Relaxed surfaces of LaTe3 (Cmcm)

Miller indices refer to the conventional cell with roughly a = 4.4 Å, b = 26.7 Å, c = 4.4 Å. A slab's termination, or an adsorbate's site, needn't be the most stable one. Unless it was free, the lattice is the bulk crystal's, which may come from another functional.

A (010) slab (2 La and 6 Te atoms), relaxed in r2SCAN:
8
Lattice="4.4048 0 0 0 4.4503 0 0 0 25.2596" pbc="T T F"
Te 1.101 0 7.824
Te 3.304 2.225 7.826
La 3.304 0 10.467
Te 1.101 2.225 11.406
Te 3.304 0 13.854
La 1.101 2.225 14.793
Te 1.101 0 17.434
Te 3.304 2.225 17.436
